Relaxed surfaces of RuBiS (P213)

Miller indices refer to the conventional cell with roughly a = 6.2 Å. A slab's termination, or an adsorbate's site, needn't be the most stable one. Unless it was free, the lattice is the bulk crystal's, which may come from another functional.

A (110) slab (12 Bi, 12 Ru and 12 S atoms), relaxed in r2SCAN with the first 12 atoms held:
36
Lattice="6.1465 0 0 0 8.6925 0 0 0 26.5664" pbc="T T F"
Ru 3.333 2.541 11.576
Bi 5.269 5.279 11.576
S 0.731 7.553 11.576
Ru 2.813 6.519 11.944
S 5.415 2.173 12.61
S 2.342 4.346 12.715
Ru 5.886 0 13.381
Bi 2.196 1.241 13.749
Ru 0.26 3.978 13.749
S 3.804 7.659 13.749
Bi 0.877 6.519 14.682
Bi 3.951 4.346 14.99
Bi 5.088 0.983 7.07
S 1.912 8.499 7.206
S 0.919 2.887 7.629
S 5.538 6.418 8.37
Ru 3.665 7.642 8.377
Ru 2.72 1.513 8.493
Ru 6.053 4.371 9.045
Ru 0.527 8.333 9.064
S 3.919 3.399 9.373
Bi 2.308 5.561 9.393
Bi 0.846 2.125 10.411
Bi 3.953 0.043 10.707
Bi 5.403 0.895 15.844
S 0.908 3.163 15.796
Ru 3.234 6.826 16.048
Ru 2.919 2.21 16.398
S 5.347 6.447 16.953
S 2.777 0.04 17.29
Ru 5.929 4.213 17.388
Ru 0.614 8.126 17.685
S 4.275 2.914 18.212
Bi 1.966 5.809 18.358
Bi 1.351 2.43 18.814
Bi 5.017 0.373 19.369

A (110) slab (24 Bi, 24 Ru and 24 S atoms), relaxed in r2SCAN with the first 26 atoms held:
72
Lattice="8.6925 0 0 0 12.293 0 0 0 27.4987" pbc="T T F"
Bi 6.519 5.269 11.576
Bi 6.519 11.416 11.576
Bi 4.346 2.196 11.885
Bi 4.346 8.342 11.885
Bi 0.932 0.877 12.817
Ru 6.887 2.813 12.817
S 3.207 5.415 12.817
Bi 0.932 7.024 12.817
Ru 6.887 8.96 12.817
S 3.207 11.562 12.817
Ru 2.173 3.333 13.185
Ru 2.173 9.48 13.185
S 6.519 0.731 13.851
S 6.519 6.878 13.851
S 0 3.804 13.956
S 0 9.951 13.956
Ru 4.346 0.26 14.622
Ru 4.346 6.407 14.622
S 3.312 2.342 14.99
Bi 5.587 3.951 14.99
Ru 8.325 5.886 14.99
S 3.312 8.489 14.99
Bi 5.587 10.097 14.99
Ru 8.325 12.033 14.99
Bi 2.173 5.269 15.922
Bi 2.173 11.416 15.922
Bi 2.085 10.542 7.194
Bi 0.11 8.008 7.731
Bi 0.275 2.1 8.03
Bi 5.301 7.29 8.143
S 8.146 11.09 8.133
S 7.477 5.318 8.262
Bi 5.492 1.161 8.455
Ru 2.794 8.667 8.949
Ru 6.797 9.516 9.047
S 4.523 4.101 9.223
S 2.186 0.201 9.28
Ru 3.153 2.252 9.354
Ru 6.779 3.463 9.376
S 4.565 10.108 9.503
S 2.079 6.718 9.642
Ru 8.612 0.068 10.052
Ru 8.66 6.255 10.092
Ru 4.072 6.121 10.36
Bi 1.279 3.836 10.593
Ru 4.068 12.176 10.559
S 7.748 8.371 10.732
Bi 1.257 9.961 10.732
S 7.863 2.133 10.845
Bi 8.691 2.214 16.143
Bi 0.024 8.35 16.28
Bi 5.333 0.786 17.14
S 7.685 5.206 17.065
Bi 5.046 7.11 17.248
S 7.485 11.502 17.223
Ru 2.466 2.505 17.396
Ru 2.546 9.146 17.49
Ru 6.475 3.283 17.552
Ru 6.478 9.416 17.587
S 4.344 3.523 18.045
Ru 0.613 0.445 18.143
S 4.455 10.062 18.314
Ru 3.213 11.935 18.262
Ru 3.24 5.362 18.445
S 1.842 7.189 18.51
Ru 8.253 6.597 18.683
S 7.964 2.249 19.033
S 2.29 1.353 19.4
S 7.676 8.707 19.424
Bi 1.18 10.419 19.593
Bi 1.002 4.411 19.729
Bi 6.045 5.192 19.717

A (210) slab (16 Bi, 16 Ru and 16 S atoms), relaxed in r2SCAN with the first 22 atoms held:
48
Lattice="6.1465 0 0 0 13.744 0 0 0 25.2225" pbc="T T F"
S 5.415 5.171 10.843
Bi 5.269 8.444 10.844
S 3.804 1.768 10.91
Ru 5.886 2.865 10.888
Bi 3.951 11.977 11.04
Bi 0.877 0.392 11.434
Bi 2.196 3.926 11.629
S 2.342 7.199 11.63
Ru 2.813 9.504 11.586
S 0.731 10.602 11.564
Ru 0.26 6.523 12.495
Ru 3.333 0.349 12.728
Bi 5.269 2.946 13.593
Ru 5.886 11.112 13.637
S 5.415 13.417 13.592
S 3.804 10.014 13.659
Bi 3.951 6.48 13.788
Bi 0.877 8.639 14.183
Ru 2.813 4.007 14.335
S 0.731 5.104 14.313
S 2.342 1.701 14.379
Bi 2.196 12.172 14.378
S 1.837 12.8 7.655
Bi 5.078 0.244 7.869
S 5.526 10.505 8.144
S 3.934 7.283 8.27
Ru 5.947 8.314 8.289
Bi 4.532 3.732 8.516
Ru 3.631 11.672 8.478
Bi 0.872 5.872 8.656
Bi 2.282 9.311 8.841
S 0.944 1.943 9.038
Ru 2.68 0.341 9.364
Ru 0.508 12.119 9.431
Ru 3.289 5.753 9.927
Ru 0.216 1.119 15.296
Ru 3.581 8.497 15.792
Ru 5.753 6.531 15.859
S 4.018 4.929 16.185
Bi 5.355 11.305 16.382
Bi 3.945 1 16.567
Bi 1.458 3.14 16.706
Ru 0.558 8.944 16.744
Ru 2.874 12.302 16.933
S 0.861 13.333 16.953
S 2.453 10.111 17.079
Bi 2.005 6.628 17.354
S 4.911 7.816 17.567

A (201) slab (32 Bi, 32 Ru and 32 S atoms), relaxed in r2SCAN:
96
Lattice="12.293 0 0 0 13.744 0 0 0 24.868" pbc="T T F"
S 0.771 9.073 7.432
S 6.918 9.073 7.432
S 6.005 12.816 7.482
S 12.152 12.816 7.482
Bi 1.24 3.622 7.741
Bi 7.387 3.622 7.741
Bi 4.856 6.956 7.891
Bi 11.002 6.956 7.891
Ru 1.053 0.899 8.082
Ru 7.199 0.899 8.082
Bi 2.427 12.201 8.197
Bi 8.574 12.201 8.197
Bi 3.689 1.845 8.428
Bi 9.836 1.845 8.428
Ru 2.627 8.442 8.567
Ru 8.774 8.442 8.567
Ru 5.957 10.84 8.577
Ru 12.104 10.84 8.577
Ru 3.433 4.647 9.093
Ru 9.58 4.647 9.093
S 1.963 6.412 9.366
S 8.109 6.412 9.366
S 4.016 9.977 9.403
S 10.162 9.977 9.403
S 5.544 4.187 9.864
S 11.69 4.187 9.864
S 0.602 0.942 10.227
S 6.748 0.942 10.227
Ru 6.001 6.426 10.301
Ru 12.148 6.426 10.301
Ru 2.696 0.039 10.458
Ru 8.843 0.039 10.458
Bi 0.754 9.142 10.601
Bi 6.9 9.142 10.601
Bi 5.174 12.542 10.705
Bi 11.32 12.542 10.705
Bi 2.197 3.795 11.389
Bi 8.344 3.795 11.389
Bi 3.709 7.216 11.384
Bi 9.855 7.216 11.384
Ru 5.849 2.584 11.482
Ru 11.996 2.584 11.482
Ru 3.221 9.951 11.652
Ru 9.368 9.951 11.652
S 2.158 12.033 11.922
S 8.305 12.033 11.922
S 3.66 1.702 12.03
S 9.807 1.702 12.03
S 0.587 6.478 12.785
S 6.734 6.478 12.785
S 5.231 9.892 12.892
S 11.378 9.892 12.892
Ru 0.148 11.974 13.162
Ru 6.295 11.974 13.162
Ru 2.776 5.597 13.332
Ru 8.923 5.597 13.332
Bi 0.635 0.964 13.431
Bi 6.782 0.964 13.431
Bi 5.271 4.385 13.425
Bi 11.417 4.385 13.425
Bi 2.1 9.382 14.109
Bi 8.247 9.382 14.109
Bi 3.827 12.783 14.213
Bi 9.973 12.783 14.213
Ru 5.77 8.141 14.357
Ru 11.916 8.141 14.357
Ru 2.928 1.754 14.513
Ru 9.075 1.754 14.513
S 3.675 7.239 14.587
S 9.822 7.239 14.587
S 2.471 3.993 14.95
S 8.617 3.993 14.95
S 5.036 1.768 15.449
S 11.182 1.768 15.449
S 0.942 11.947 15.412
S 7.089 11.947 15.412
Ru 0.36 3.533 15.722
Ru 6.506 3.533 15.722
Ru 2.884 11.085 16.238
Ru 9.03 11.085 16.238
Ru 5.7 13.483 16.247
Ru 11.847 13.483 16.247
Bi 0.616 6.336 16.386
Bi 6.763 6.336 16.386
Bi 5.501 9.724 16.618
Bi 11.647 9.724 16.618
Ru 4.126 7.281 16.732
Ru 10.273 7.281 16.732
Bi 1.783 1.225 16.924
Bi 7.929 1.225 16.924
Bi 4.314 4.558 17.073
Bi 10.46 4.558 17.073
S 2.932 9.109 17.332
S 9.079 9.109 17.332
S 3.845 12.851 17.382
S 9.991 12.851 17.382

A (221) slab (20 Bi, 20 Ru and 20 S atoms), relaxed in r2SCAN with the first 20 atoms held:
60
Lattice="8.6925 0 0 4.3462 13.0387 0 0 0 24.5472" pbc="T T F"
Ru 8.692 2.775 10.65
Bi 3.414 8.59 10.792
S 4.346 5.45 10.89
Ru 4.714 3.143 11.171
S 9.832 10.106 11.328
Bi 4.346 0.414 11.522
Bi 7.452 4.968 11.816
S 6.519 8.383 11.815
Ru 6.151 12.56 12.195
Bi 2.173 3.414 12.255
S 9.726 6.484 12.352
Ru 10.866 11.946 12.369
Ru 8.692 8.57 12.699
Bi 7.76 1.346 12.84
S 4.346 11.245 12.939
Ru 4.714 8.938 13.22
S 5.485 2.862 13.377
Bi 4.346 6.209 13.571
S 2.173 1.139 13.864
Bi 7.452 10.763 13.865
Bi 2.833 6.893 7.699
S 5.485 11.876 7.654
Bi 9.431 2.369 7.839
S 10.983 9.597 7.89
S 8.673 12.318 7.851
Bi 6.658 4.999 8.127
S 5.156 8.021 8.352
Bi 3.725 3.133 8.508
Ru 2.428 0.396 8.641
Ru 4.409 10.227 8.606
Ru 5.192 0.942 9.087
Ru 9.199 10.45 9.172
S 9.464 4.572 9.353
S 6.554 2.751 9.714
Bi 8.653 7.819 9.652
Bi 11.64 12.282 9.752
Ru 6.149 6.7 10.12
Ru 2.173 6.232 10.203
Bi 6.613 10.721 10.201
S 0.969 0.68 10.406
Bi 10.877 9.264 14.298
S 9.618 12.406 14.264
Ru 6.625 4.716 14.447
Ru 10.489 5.482 14.581
Ru 4.236 1.456 14.726
S 8.732 3.944 14.849
Bi 7.804 7.159 14.911
Ru 9.004 1.681 15.118
S 5.622 8.762 15.475
Bi 4.396 11.959 15.733
Ru 3.768 7.356 15.831
Ru 9.985 11.17 16.144
Bi 3.2 3.501 16.179
S 5.196 5.329 16.2
Ru 9.821 8.085 16.341
Ru 6.775 10.607 16.387
Bi 6.485 0.928 16.564
S 2.109 6.171 16.828
Bi 7.844 13.017 17.07
S 8.646 9.679 17.343
